Relaxed point defects in MgZn3Se4 (P-43m)

Each is one defect in a periodic cell, named by the atoms that it adds and removes. Nearby atoms may have rearranged, and its site needn't be the most stable one. Unless it was free, the lattice is the bulk crystal's, which may come from another functional.

As in place of one Se atom (AsMg12Se47Zn36, charge -1), relaxed in r2SCAN:
96
Lattice="5.7378 11.4757 5.7378 5.7378 5.7378 -11.4757 -5.7378 11.4757 -5.7378" pbc="T T T"
Zn 0.006 14.362 -14.337
Se 1.484 15.734 -12.939
Zn 2.889 8.621 -11.468
Mg 0.004 11.476 -11.475
Zn 2.857 14.334 -11.488
Mg 0.001 17.213 -11.507
Zn 2.876 20.083 -11.497
Se 4.262 10.016 -9.99
Se 1.469 12.943 -10.01
Se -1.461 15.75 -10.021
Se 4.27 15.731 -10.012
Se 1.469 18.681 -10.016
Se 4.272 21.486 -10.007
Zn 5.821 8.542 -8.676
Zn 2.891 5.742 -8.596
Zn -2.857 11.48 -8.587
Zn 2.859 11.464 -8.618
Zn -0.01 14.331 -8.617
Zn 5.731 14.329 -8.61
Zn 2.87 17.209 -8.622
Zn 5.737 20.085 -8.612
Zn 2.872 22.948 -8.613
Se 4.262 7.222 -7.2
Se 1.456 10.011 -7.201
Se 7.207 10.021 -7.189
Se 4.258 12.939 -7.202
Se -1.461 12.96 -7.215
Se 1.473 15.741 -7.224
Se 7.205 15.734 -7.213
Se 4.275 18.677 -7.211
Se 1.472 21.48 -7.207
Se 7.205 21.483 -7.209
Se 4.269 24.415 -7.208
Mg 0.003 5.739 -5.736
Zn -2.859 8.625 -5.733
Zn 2.86 8.593 -5.749
Mg -5.733 11.475 -5.735
Mg -0.03 11.475 -5.738
Mg 5.733 11.467 -5.736
Zn -2.936 14.28 -5.658
Zn 2.861 14.341 -5.739
Zn 8.606 14.335 -5.733
Mg 0.004 17.205 -5.745
Mg 5.748 17.211 -5.737
Zn 2.877 20.079 -5.74
Zn 2.871 25.813 -5.736
Se 1.467 7.206 -4.27
Se -1.462 9.997 -4.255
Se 4.254 10.004 -4.267
As -4.296 12.914 -4.298
Se 1.462 12.942 -4.271
Se 7.195 12.939 -4.265
Se 4.271 15.743 -4.268
Se 9.99 15.727 -4.269
Se -1.448 15.758 -4.271
Se 1.475 18.677 -4.283
Se 7.215 18.681 -4.272
Se 4.274 21.48 -4.272
Zn 0.01 2.882 -2.852
Zn 2.858 5.727 -2.879
Zn -0.011 8.596 -2.881
Zn 5.739 8.604 -2.879
Zn -2.935 11.547 -2.934
Zn 2.855 11.471 -2.869
Zn -0.019 14.344 -2.863
Zn 5.739 14.341 -2.863
Zn -2.863 17.187 -2.867
Zn 2.864 17.211 -2.868
Zn 0.007 20.073 -2.871
Zn 5.743 20.075 -2.87
Se 1.486 4.279 -1.478
Se -1.462 7.191 -1.463
Se 4.275 7.201 -1.482
Se 1.465 9.993 -1.469
Se -1.454 12.941 -1.456
Se 4.267 12.94 -1.465
Se 1.47 15.747 -1.468
Se 7.207 15.742 -1.466
Se -1.47 18.679 -1.472
Se 4.27 18.677 -1.471
Se 1.471 21.466 -1.488
Mg 0.001 5.708 0
Zn 2.867 8.591 -0.008
Mg -0.002 11.473 -0.004
Mg 5.741 11.473 0.007
Zn 2.866 14.346 -0.002
Mg 0.003 17.219 0.002
Se 1.468 7.197 1.466
Se 4.265 9.996 1.465
Se 1.466 12.942 1.464
Se 7.207 12.943 1.474
Se 4.269 15.745 1.464
Se 1.47 18.687 1.468
Zn 2.87 11.478 2.867
Zn 2.868 17.212 2.865
Se 4.256 12.946 4.254

As in place of one Se atom (AsMg12Se47Zn36, atomic moments summing to 0.5 μB), relaxed in r2SCAN:
96
Lattice="5.7378 11.4757 5.7378 5.7378 5.7378 -11.4757 -5.7378 11.4757 -5.7378" pbc="T T T"
Se 1.467 15.71 -12.945
Zn 2.863 14.322 -11.482
Mg -0.007 17.202 -11.504
Zn 2.86 20.065 -11.497
Se 4.228 10.011 -10.016
Se 1.458 12.93 -10.025
Se -1.479 15.738 -10.031
Se 4.262 15.728 -10.015
Se 1.457 18.67 -10.025
Se 4.252 21.471 -10.026
Zn 5.672 8.546 -8.657
Zn 2.848 11.472 -8.611
Zn 0 14.344 -8.64
Zn 5.732 14.33 -8.618
Zn 2.861 17.203 -8.623
Zn 5.72 20.072 -8.623
Zn 2.856 22.939 -8.624
Zn 5.732 25.803 -8.605
Se -1.457 12.938 -7.254
Se 4.223 7.198 -7.196
Se 1.446 10.001 -7.219
Se 7.192 9.972 -7.247
Se 4.261 12.936 -7.216
Se 1.461 15.737 -7.223
Se 7.202 15.737 -7.217
Se 4.257 18.673 -7.22
Se 1.458 21.474 -7.222
Se 7.182 21.476 -7.229
Se 4.248 24.407 -7.221
Mg 5.732 11.451 -5.765
Zn -2.914 14.287 -5.798
Zn 2.86 14.337 -5.751
Mg -0.016 17.196 -5.75
Mg 5.724 17.202 -5.754
Mg 11.433 17.206 -5.769
Zn 2.853 20.072 -5.755
Mg 5.72 22.941 -5.751
Zn 2.836 8.606 -5.739
Mg -0.025 11.467 -5.747
Zn 8.599 14.339 -5.75
Zn 8.579 20.09 -5.748
Se 1.452 7.192 -4.282
Se -1.464 9.971 -4.274
Se 4.257 9.999 -4.284
Se 1.459 12.933 -4.286
Se 7.196 12.934 -4.292
Se -1.494 15.715 -4.294
Se 4.256 15.738 -4.283
Se 10.004 15.748 -4.265
Se 1.45 18.676 -4.277
Se 7.19 18.672 -4.288
Se 4.251 21.466 -4.287
As -4.197 13.009 -4.203
Zn 2.866 5.734 -2.891
Zn -0.005 8.582 -2.874
Zn 5.731 8.6 -2.887
Zn -2.901 11.447 -2.909
Zn 2.858 11.464 -2.881
Zn -0.016 14.328 -2.884
Zn 5.723 14.334 -2.887
Zn -2.873 17.197 -2.888
Zn 2.853 17.201 -2.882
Zn 8.581 17.209 -2.87
Zn -0.011 20.081 -2.876
Zn 5.725 20.073 -2.884
Zn 2.865 22.949 -2.891
Se 1.463 4.273 -1.511
Se -1.478 7.183 -1.477
Se 4.265 7.2 -1.483
Se 1.464 9.99 -1.48
Se -1.474 12.921 -1.48
Se 4.259 12.934 -1.483
Se 1.452 15.732 -1.487
Se 7.186 15.726 -1.485
Se -1.478 18.673 -1.481
Se 4.253 18.67 -1.488
Se 1.469 21.493 -1.465
Mg -0.009 5.709 -0.011
Zn 2.862 8.593 -0.01
Mg -0.006 11.457 -0.01
Mg 5.724 11.464 -0.016
Zn 2.853 14.333 -0.019
Zn 8.59 14.335 -0.011
Mg -0.012 17.199 -0.014
Mg 5.722 17.202 -0.016
Zn 2.869 20.068 -0.006
Se 4.245 15.736 1.446
Se 1.459 7.192 1.453
Se 4.259 10.001 1.462
Se 1.458 12.935 1.458
Se 7.187 12.934 1.454
Se 1.452 18.673 1.451
Zn 5.728 14.352 2.844
Zn 2.858 11.469 2.858
Zn 2.853 17.206 2.853
Se 4.258 12.957 4.259

Ag in place of one Mg atom (AgMg5Se24Zn18, charge -1), loosely relaxed in r2SCAN:
48
Lattice="-5.7378 -5.7378 5.7378 -5.7378 5.7378 5.7378 -5.7378 0 -11.4757" pbc="T T T"
Se -10.009 -1.462 -7.2
Se -7.195 1.461 -7.221
Mg -5.731 0.003 -5.759
Zn -8.612 2.866 -5.777
Ag -11.47 -5.72 -5.741
Zn -8.612 -2.871 -5.72
Se -7.185 -1.453 -4.267
Se -9.999 1.471 -4.268
Se -9.959 -4.22 -4.223
Zn -11.462 -2.869 -2.884
Zn -5.736 -2.864 -2.859
Zn -8.608 -0.006 -2.875
Zn -2.854 0.025 -2.872
Zn -11.502 2.865 -2.88
Se -7.2 -4.262 -1.457
Se -4.256 -1.469 -1.475
Se -10.01 -1.448 -1.455
Se -12.95 1.463 -1.457
Se -7.203 1.473 -1.478
Se -10.002 4.257 -1.472
Zn -8.603 -2.855 -0.004
Mg -11.491 0.005 0.012
Mg -5.723 0.006 -0.015
Zn -8.606 2.865 -0.002
Se -10.013 -4.26 1.448
Se -12.955 -1.472 1.47
Se -7.202 -1.447 1.452
Se -10.011 1.472 1.472
Se -4.261 1.459 1.455
Se -7.212 4.262 1.466
Zn -2.85 -0.033 2.848
Zn -11.473 -2.863 2.855
Zn -5.748 -2.869 2.879
Zn -14.359 0.016 2.864
Zn -8.604 -0.004 2.869
Zn -5.707 2.872 2.868
Se -7.247 -4.221 4.219
Se -4.235 4.23 4.232
Se -10.025 -1.452 4.265
Se -7.208 1.471 4.259
Zn -8.599 -2.877 5.715
Mg -5.737 0.008 5.735
Mg -11.481 0.005 5.753
Zn -8.599 2.861 5.763
Se -7.202 -1.465 7.192
Se -10.017 1.461 7.216
Se -7.236 4.224 7.231
Zn -8.617 -0.026 8.618

Ag in place of one Mg atom (AgMg5Se24Zn18, charge +1, atomic moments summing to 1.4 μB), loosely relaxed in r2SCAN:
48
Lattice="-5.7378 -5.7378 5.7378 -5.7378 5.7378 5.7378 -5.7378 0 -11.4757" pbc="T T T"
Se -7.208 1.479 -7.193
Zn -8.597 -2.873 -5.777
Mg -5.745 -0.005 -5.724
Zn -8.591 2.892 -5.723
Se -9.989 -4.268 -4.268
Se -7.226 -1.49 -4.274
Se -9.999 1.499 -4.273
Zn -11.506 -2.879 -2.877
Zn -8.609 -0.006 -2.877
Zn -2.892 -0.034 -2.879
Zn -11.447 2.908 -2.883
Zn -5.738 2.858 -2.859
Se -7.216 -4.267 -1.486
Se -10.003 -1.494 -1.49
Se -4.295 -1.464 -1.473
Se -15.647 -1.443 -1.541
Se -12.926 1.491 -1.501
Se -7.212 1.459 -1.47
Se -10.001 4.281 -1.462
Zn -8.606 -2.876 -0.002
Mg -11.464 0.005 -0.023
Mg -5.752 0 0.02
Zn -8.604 2.859 -0.003
Se -10 -4.267 1.479
Se -12.916 -1.465 1.466
Se -7.208 -1.499 1.493
Se -1.56 -1.434 1.536
Se -9.999 1.461 1.465
Se -4.29 1.49 1.491
Se -7.211 4.286 1.458
Zn -5.7 -2.887 2.873
Zn -14.319 -0.041 2.872
Zn -8.603 -0.005 2.871
Zn -2.926 0.038 2.927
Zn -11.474 2.858 2.855
Zn -5.759 2.911 2.872
Se -7.229 -4.266 4.27
Se -9.992 -1.482 4.269
Se -4.294 -1.469 4.291
Se -7.206 1.498 4.263
Mg -11.468 0.002 5.722
Mg -5.736 0.036 5.736
Zn -8.607 2.898 5.708
Ag -5.731 5.625 5.728
Zn -8.621 -2.869 5.767
Se -7.178 -1.471 7.174
Se -9.991 1.482 7.187
Zn -8.544 0.026 8.54

Ag in place of one Mg atom (AgMg5Se24Zn18, charge +3, atomic moments summing to 1.4 μB), loosely relaxed in r2SCAN:
48
Lattice="-5.7378 -5.7378 5.7378 -5.7378 5.7378 5.7378 -5.7378 0 -11.4757" pbc="T T T"
Se -7.241 1.491 -7.186
Zn -8.589 -2.88 -5.779
Mg -5.771 -0.008 -5.718
Zn -8.593 2.916 -5.688
Se -12.926 -1.492 -4.277
Se -7.243 -1.506 -4.267
Se -9.999 1.502 -4.277
Se -9.969 -4.303 -4.236
Zn -11.506 -2.89 -2.854
Zn -2.938 -0.057 -2.922
Zn -8.604 -0.007 -2.873
Zn -14.268 0.064 -2.937
Zn -11.409 2.908 -2.871
Zn -5.738 2.853 -2.859
Se -7.195 -4.262 -1.472
Se -9.992 -1.506 -1.5
Se -4.308 -1.456 -1.474
Se -15.685 -1.416 -1.526
Se -12.916 1.498 -1.503
Se -7.22 1.465 -1.477
Se -10.004 4.295 -1.454
Zn -8.607 -2.884 -0.004
Mg -11.437 0.005 -0.027
Mg -5.777 -0.001 0.025
Zn -8.604 2.858 -0.01
Se -7.208 4.292 1.449
Se -10.016 -4.266 1.466
Se -12.906 -1.45 1.469
Se -7.218 -1.514 1.502
Se -1.534 -1.425 1.522
Se -9.983 1.468 1.472
Se -4.295 1.494 1.494
Zn -5.701 -2.898 2.849
Zn -11.473 2.85 2.849
Zn -14.274 -0.053 2.917
Zn -8.605 -0.007 2.867
Zn -2.941 0.06 2.928
Zn -5.79 2.909 2.855
Se -7.249 -4.306 4.234
Se -9.971 -1.503 4.26
Se -4.287 -1.496 4.275
Se -7.205 1.501 4.266
Mg -11.444 -0.008 5.71
Mg -5.736 0.023 5.736
Zn -8.611 2.91 5.674
Ag -5.741 5.709 5.739
Zn -8.62 -2.877 5.772
Se -9.97 1.49 7.178

Ag in place of one Mg atom (AgMg5Se24Zn18, atomic moments summing to 0.7 μB), loosely relaxed in r2SCAN:
48
Lattice="-5.7378 -5.7378 5.7378 -5.7378 5.7378 5.7378 -5.7378 0 -11.4757" pbc="T T T"
Se -7.228 1.491 -7.201
Mg -5.769 -0.005 -5.75
Zn -8.624 -2.915 -5.734
Zn -8.605 2.93 -5.739
Se -7.222 -1.49 -4.277
Se -10.004 1.505 -4.281
Se -9.951 -4.311 -4.205
Zn -11.46 -2.903 -2.879
Zn -14.274 0.005 -2.931
Zn -8.614 -0.004 -2.888
Zn -2.913 -0.014 -2.921
Zn -11.463 2.92 -2.884
Zn -5.734 2.858 -2.869
Se -10.002 -1.476 -1.479
Se -4.291 -1.457 -1.486
Se -12.925 1.49 -1.493
Se -7.213 1.459 -1.478
Se -10 4.275 -1.451
Se -7.178 -4.267 -1.443
Zn -8.608 -2.876 -0.002
Mg -11.468 0.007 -0.012
Mg -5.748 0.002 0.01
Zn -8.605 2.857 -0.003
Se -10.036 -4.268 1.438
Se -7.214 4.278 1.446
Se -12.921 -1.455 1.482
Se -7.211 -1.482 1.478
Se -1.539 -1.422 1.535
Se -9.998 1.46 1.474
Se -4.287 1.488 1.48
Zn -5.746 -2.909 2.874
Zn -14.3 -0.016 2.919
Zn -8.597 -0.004 2.883
Zn -2.931 0.019 2.921
Zn -11.478 2.858 2.864
Zn -5.74 2.925 2.869
Se -7.265 -4.31 4.205
Se -9.995 -1.484 4.272
Se -4.3 -1.502 4.295
Se -7.2 1.505 4.269
Zn -8.59 -2.91 5.723
Mg -11.445 0 5.747
Mg -5.736 0.022 5.734
Zn -8.599 2.925 5.723
Ag -5.735 5.726 5.735
Se -7.169 -1.505 7.17
Se -9.975 1.491 7.197
Se -9.933 -1.425 9.933

Ag in place of one Mg atom (AgMg5Se24Zn18, charge +2, atomic moments summing to 2.1 μB), relaxed in r2SCAN:
48
Lattice="-5.7378 -5.7378 5.7378 -5.7378 5.7378 5.7378 -5.7378 0 -11.4757" pbc="T T T"
Se -7.215 1.48 -7.197
Zn -8.583 -2.855 -5.775
Mg -5.745 -0.002 -5.719
Zn -8.598 2.864 -5.691
Se -7.223 -1.485 -4.265
Se -10.003 1.469 -4.265
Se -9.971 -4.253 -4.243
Zn -11.503 -2.861 -2.854
Zn -14.309 0.046 -2.902
Zn -8.597 -0.007 -2.863
Zn -2.909 -0.044 -2.899
Zn -11.416 2.882 -2.865
Zn -5.739 2.859 -2.861
Se -7.209 -4.261 -1.484
Se -15.705 -1.474 -1.501
Se -9.994 -1.489 -1.485
Se -4.289 -1.462 -1.468
Se -12.928 1.49 -1.49
Se -7.211 1.471 -1.472
Se -10.001 4.288 -1.461
Zn -8.604 -2.877 -0.005
Mg -11.453 0.004 -0.016
Mg -5.759 0.003 0.011
Ag -0.001 0.001 0.001
Zn -8.604 2.859 -0.006
Se -10.003 -4.258 1.474
Se -12.921 -1.465 1.458
Se -7.216 -1.49 1.48
Se -1.511 -1.479 1.499
Se -9.997 1.473 1.465
Se -4.284 1.488 1.486
Se -7.208 4.287 1.456
Zn -5.708 -2.86 2.848
Zn -14.299 -0.049 2.887
Zn -8.614 -0.007 2.856
Zn -2.901 0.043 2.896
Zn -11.472 2.858 2.854
Zn -5.793 2.88 2.858
Se -7.238 -4.254 4.236
Se -9.987 -1.485 4.259
Se -4.267 -1.475 4.262
Se -7.208 1.469 4.26
Mg -11.465 -0.002 5.713
Mg -5.736 0.009 5.736
Zn -8.612 2.869 5.681
Zn -8.626 -2.859 5.768
Se -7.208 -1.474 7.209
Se -9.996 1.483 7.192

Bi in place of one Se atom (BiMg6Se23Zn18, charge +1, atomic moments summing to 1.4 μB), relaxed in r2SCAN:
48
Lattice="-5.7378 -5.7378 5.7378 -5.7378 5.7378 5.7378 -5.7378 0 -11.4757" pbc="T T T"
Se -7.253 -1.487 -9.956
Se -7.308 1.452 -7.13
Zn -8.363 -2.778 -5.924
Mg -5.715 0.037 -5.754
Zn -8.666 2.871 -5.692
Se -7.156 -1.441 -4.27
Se -10.009 1.446 -4.269
Bi -9.965 -4.179 -4.231
Zn -8.603 -0.007 -2.872
Zn -2.873 -0.007 -2.888
Zn -5.694 2.823 -2.862
Zn -11.42 2.875 -2.919
Zn -11.706 -2.806 -2.737
Se -12.851 1.444 -1.555
Se -7.176 -4.227 -1.466
Se -10.009 -1.479 -1.483
Se -4.254 -1.457 -1.466
Se -7.209 1.468 -1.483
Se -9.995 4.262 -1.464
Zn -8.617 -2.85 0.011
Mg -11.434 0.016 -0.003
Mg -5.743 0.004 -0.012
Zn -8.579 2.852 0.019
Se -12.873 -1.522 1.431
Se -9.981 -4.274 1.454
Se -7.21 -1.455 1.458
Se -9.987 1.472 1.473
Se -4.284 1.473 1.462
Se -7.198 4.275 1.468
Zn -5.743 -2.846 2.849
Zn -8.597 -0.004 2.873
Zn -2.917 0.023 2.875
Zn -11.423 2.891 2.851
Zn -5.743 2.859 2.859
Zn -14.066 -0.226 3.049
Se -7.253 -4.208 4.24
Se -10.021 -1.456 4.255
Se -4.278 -1.479 4.279
Se -7.204 1.474 4.274
Mg -6.003 5.541 5.53
Zn -8.653 -2.842 5.746
Mg -11.465 0.001 5.745
Mg -5.755 -0.007 5.748
Zn -8.62 2.856 5.734
Se -7.273 -1.434 7.209
Se -10.03 1.492 7.206
Zn -8.646 0.041 8.596
Se -9.999 -1.467 10

Bi in place of one Se atom (BiMg6Se23Zn18, charge +3), loosely relaxed in r2SCAN:
48
Lattice="-5.7378 -5.7378 5.7378 -5.7378 5.7378 5.7378 -5.7378 0 -11.4757" pbc="T T T"
Se -7.133 -1.25 -9.916
Se -7.415 1.541 -7.028
Zn -8.28 -2.473 -6.047
Mg -5.797 0.168 -5.678
Mg -11.498 0.053 -5.635
Zn -8.736 2.972 -5.613
Se -12.946 -1.462 -4.216
Se -7.173 -1.421 -4.222
Se -10.026 1.513 -4.185
Bi -10.645 -5.258 -4.086
Zn -2.865 0.236 -2.9
Zn -11.475 2.858 -2.852
Zn -11.658 -3.043 -2.839
Zn -14.316 -0.004 -2.842
Zn -8.66 0.006 -2.824
Se -10.118 4.656 -1.705
Se -10.026 -1.574 -1.569
Se -4.173 -1.388 -1.5
Se -7.188 1.519 -1.492
Se -7.069 -4.164 -1.423
Se -12.915 1.491 -1.434
Mg -11.356 -0.011 -0.069
Zn -8.593 -2.783 -0.016
Mg -5.749 -0.005 -0.027
Zn -8.254 2.698 0.292
Se -9.97 -4.176 1.448
Se -12.806 -1.486 1.425
Se -4.223 1.444 1.371
Se -7.187 -1.439 1.479
Se -9.951 1.489 1.451
Se -7.113 4.383 1.574
Zn -11.371 2.907 2.817
Zn -5.497 2.85 2.769
Zn -11.37 -2.829 2.911
Zn -5.763 -2.843 2.884
Zn -8.556 0.031 2.882
Zn -2.978 0.127 2.979
Zn -13.731 -0.288 3.202
Se -9.94 -1.411 4.301
Se -4.339 -1.418 4.304
Se -7.113 1.579 4.263
Se -7.098 -4.262 4.369
Mg -6.78 4.683 4.691
Zn -8.801 2.684 5.599
Zn -8.557 -2.823 5.751
Mg -11.358 0.067 5.793
Se -9.949 1.537 7.303
Se -10.03 -1.416 10.021

Bi in place of one Se atom (BiMg6Se23Zn18, charge +2, atomic moments summing to 0.7 μB), relaxed in r2SCAN:
48
Lattice="-5.7378 -5.7378 5.7378 -5.7378 5.7378 5.7378 -5.7378 0 -11.4757" pbc="T T T"
Se -10.079 -1.538 -7.111
Se -7.435 1.454 -7.095
Zn -8.293 -2.666 -5.962
Mg -5.742 0.09 -5.815
Mg -11.515 0.008 -5.672
Zn -8.712 2.904 -5.637
Se -7.132 -1.437 -4.281
Se -10.046 1.481 -4.215
Bi -10.117 -4.536 -3.903
Zn -11.519 2.952 -2.992
Zn -8.626 -0.013 -2.897
Zn -2.866 -0.004 -2.878
Zn -11.846 -2.802 -2.694
Se -10.104 4.793 -2.01
Se -9.975 -1.572 -1.566
Se -4.235 -1.441 -1.48
Se -12.835 1.478 -1.502
Se -7.198 1.47 -1.525
Se -7.017 -4.183 -1.397
Se -15.754 -1.416 -1.404
Mg -11.34 -0.024 -0.089
Zn -8.587 -2.873 0.01
Mg -5.733 -0.013 -0.026
Zn -8.276 2.601 0.276
Se -9.948 -4.323 1.415
Se -12.735 -1.583 1.357
Se -7.211 -1.45 1.453
Se -1.665 -1.495 1.489
Se -9.986 1.454 1.465
Se -4.327 1.463 1.493
Se -7.149 4.285 1.51
Zn -5.774 -2.867 2.848
Zn -11.347 -2.944 2.85
Zn -13.659 -0.072 2.894
Zn -8.578 -0.023 2.901
Zn -3.008 -0.013 2.917
Zn -11.378 2.925 2.851
Zn -5.708 2.862 2.937
Se -7.289 -4.194 4.244
Se -9.998 -1.487 4.258
Se -7.207 1.468 4.294
Mg -6.119 5.523 5.526
Zn -8.683 2.814 5.711
Zn -8.675 -2.87 5.789
Mg -11.391 -0.034 5.771
Se -7.312 -1.426 7.235
Se -10.031 1.479 7.249
Zn -8.648 0.061 8.644

Bi in place of one Se atom (BiMg12Se47Zn36, charge -1), relaxed in r2SCAN:
96
Lattice="5.7378 11.4757 5.7378 5.7378 5.7378 -11.4757 -5.7378 11.4757 -5.7378" pbc="T T T"
Zn 0.002 14.359 -14.343
Se 1.477 15.699 -12.91
Zn 2.875 8.628 -11.472
Zn 2.867 14.317 -11.477
Mg 0.001 17.229 -11.524
Zn 2.867 20.099 -11.494
Se 4.209 10.062 -9.996
Se 1.459 12.946 -10.027
Se 4.268 15.736 -10.016
Se -1.462 15.762 -10.044
Se 1.464 18.69 -10.024
Se 4.263 21.503 -10.01
Zn 0.007 14.356 -8.656
Zn 2.871 5.755 -8.6
Zn 5.7 8.659 -8.569
Zn -2.859 11.494 -8.606
Zn 2.822 11.492 -8.609
Zn 5.723 14.334 -8.612
Zn 2.869 17.22 -8.632
Zn 5.729 20.095 -8.625
Zn 2.857 22.957 -8.616
Se -1.425 12.97 -7.271
Se 4.207 7.232 -7.166
Se 1.435 10.024 -7.202
Se 7.207 10.071 -7.16
Se 4.244 12.951 -7.205
Se 7.194 15.739 -7.221
Se 1.474 15.753 -7.24
Se 4.276 18.684 -7.224
Se 1.463 21.486 -7.214
Se 7.195 21.487 -7.223
Se 4.256 24.419 -7.214
Zn -2.828 14.398 -5.779
Mg 0.018 17.229 -5.772
Zn 2.882 20.09 -5.758
Mg 5.733 22.955 -5.752
Zn -2.865 8.621 -5.738
Zn 2.822 8.618 -5.734
Mg -0.046 11.491 -5.738
Mg 5.707 11.491 -5.723
Zn 8.569 14.314 -5.74
Zn 2.848 14.353 -5.745
Mg 5.739 17.214 -5.746
Se 1.45 7.209 -4.281
Se -1.434 9.962 -4.262
Se 4.238 10.015 -4.267
Bi -4.345 12.894 -4.349
Se 7.167 12.943 -4.254
Se 1.454 12.952 -4.276
Se 4.265 15.748 -4.278
Se 9.936 15.691 -4.261
Se -1.418 15.809 -4.272
Se 1.488 18.68 -4.312
Se 7.204 18.686 -4.282
Se 4.271 21.486 -4.286
Zn 0.006 2.89 -2.866
Zn 2.868 5.755 -2.919
Zn 0 8.58 -2.873
Zn 5.733 8.615 -2.892
Zn 2.846 11.482 -2.87
Zn -0.016 14.361 -2.873
Zn 5.72 14.351 -2.859
Zn 2.862 17.219 -2.883
Zn 0 20.051 -2.911
Zn 5.736 20.083 -2.88
Zn -2.842 11.451 -2.842
Se 1.482 4.325 -1.531
Se -1.464 7.185 -1.467
Se 4.272 7.213 -1.497
Se 1.462 9.998 -1.472
Se 4.254 12.946 -1.464
Se 7.192 15.747 -1.47
Se 1.468 15.765 -1.477
Se -1.476 18.689 -1.479
Se 4.264 18.681 -1.485
Se 1.479 21.427 -1.544
Se -1.431 12.966 -1.434
Mg 0.001 5.706 -0.001
Zn 2.865 8.597 -0.016
Mg -0.001 11.472 -0.002
Mg 5.732 11.477 -0.002
Zn 8.599 14.346 -0.005
Zn 2.852 14.357 -0.011
Mg -0.006 17.226 -0.009
Mg 5.727 17.218 -0.008
Se 1.449 12.954 1.447
Se 1.46 7.207 1.457
Se 4.257 10.002 1.453
Se 7.197 12.948 1.462
Se 4.256 15.749 1.453
Se 1.461 18.69 1.459
Zn 2.837 11.482 2.835
Zn 2.865 5.732 2.861
Zn 2.861 17.217 2.857
Se 4.209 12.964 4.206
Mg 5.581 11.323 5.577

Bi in place of one Se atom (BiMg12Se47Zn36, atomic moments summing to 0.7 μB), relaxed in r2SCAN:
96
Lattice="5.7378 11.4757 5.7378 5.7378 5.7378 -11.4757 -5.7378 11.4757 -5.7378" pbc="T T T"
Bi 1.497 18.719 -15.709
Zn 2.915 17.035 -14.286
Se 4.254 12.906 -12.955
Se 4.24 24.394 -12.97
Se 1.451 15.653 -12.902
Se 4.266 18.657 -12.941
Mg 5.718 11.431 -11.488
Zn 2.869 14.287 -11.462
Mg -0.014 17.207 -11.515
Mg 5.727 17.189 -11.483
Zn 2.839 20.065 -11.499
Mg 5.71 22.927 -11.501
Se 4.161 10.055 -10.021
Se 1.439 12.922 -10.035
Se 7.177 12.924 -10.032
Se -1.485 15.739 -10.049
Se 4.253 15.723 -10.019
Se 1.443 18.668 -10.029
Se 7.177 18.678 -10.033
Se 4.238 21.469 -10.034
Se 7.174 24.401 -10.036
Zn 0.01 14.357 -8.672
Zn 5.522 8.645 -8.562
Zn 2.8 11.493 -8.596
Zn 8.57 11.451 -8.635
Zn 5.713 14.319 -8.623
Zn 2.854 17.203 -8.632
Zn 8.559 17.199 -8.65
Zn 5.708 20.074 -8.632
Zn 2.846 22.932 -8.627
Zn 8.58 22.943 -8.629
Zn 5.726 25.789 -8.612
Se -1.423 12.931 -7.309
Se 9.951 18.708 -7.258
Se 4.158 7.193 -7.154
Se 1.419 10.001 -7.215
Se 7.161 9.997 -7.22
Se 4.24 12.936 -7.214
Se 1.454 15.739 -7.235
Se 7.186 15.726 -7.229
Se 4.251 18.669 -7.233
Se 1.446 21.469 -7.228
Se 7.171 21.472 -7.242
Se 4.231 24.402 -7.228
Zn -2.831 14.385 -5.945
Mg 11.279 17.047 -5.931
Zn 2.838 14.341 -5.752
Zn 8.567 14.306 -5.762
Mg -0.013 17.203 -5.763
Mg 5.707 17.19 -5.766
Zn 2.85 20.069 -5.77
Mg 5.708 22.937 -5.767
Zn 2.796 8.62 -5.718
Mg -0.047 11.469 -5.743
Mg 5.707 11.467 -5.745
Zn 8.555 20.088 -5.747
Se 1.433 7.184 -4.292
Se -1.435 9.918 -4.278
Se 4.237 10.002 -4.279
Se 1.442 12.931 -4.29
Se 7.174 12.93 -4.28
Se -1.487 15.736 -4.307
Se 4.244 15.731 -4.287
Se 9.958 15.71 -4.259
Se 1.455 18.667 -4.298
Se 7.172 18.661 -4.297
Se 4.245 21.459 -4.305
Zn 2.873 5.757 -2.93
Zn 0.008 8.551 -2.864
Zn 5.719 8.603 -2.894
Zn 2.84 11.467 -2.88
Zn -0.03 14.323 -2.893
Zn 5.702 14.332 -2.883
Zn 2.845 17.195 -2.888
Zn 8.559 17.207 -2.87
Zn -0.027 20.044 -2.906
Zn 5.715 20.073 -2.894
Zn 2.865 22.945 -2.909
Se 1.449 4.318 -1.57
Se 4.259 7.198 -1.493
Se 1.454 9.985 -1.48
Se 4.241 12.93 -1.482
Se 1.438 15.73 -1.497
Se 7.167 15.72 -1.488
Se 4.244 18.664 -1.503
Se 1.475 21.447 -1.513
Zn 2.85 8.581 -0.02
Mg 5.707 11.453 -0.025
Zn 2.841 14.336 -0.026
Zn 8.578 14.335 -0.018
Mg 5.706 17.199 -0.026
Zn 2.861 20.051 -0.008
Se 7.176 12.923 1.44
Se 4.23 15.735 1.436
Se 4.243 9.988 1.453
Zn 5.725 14.351 2.821
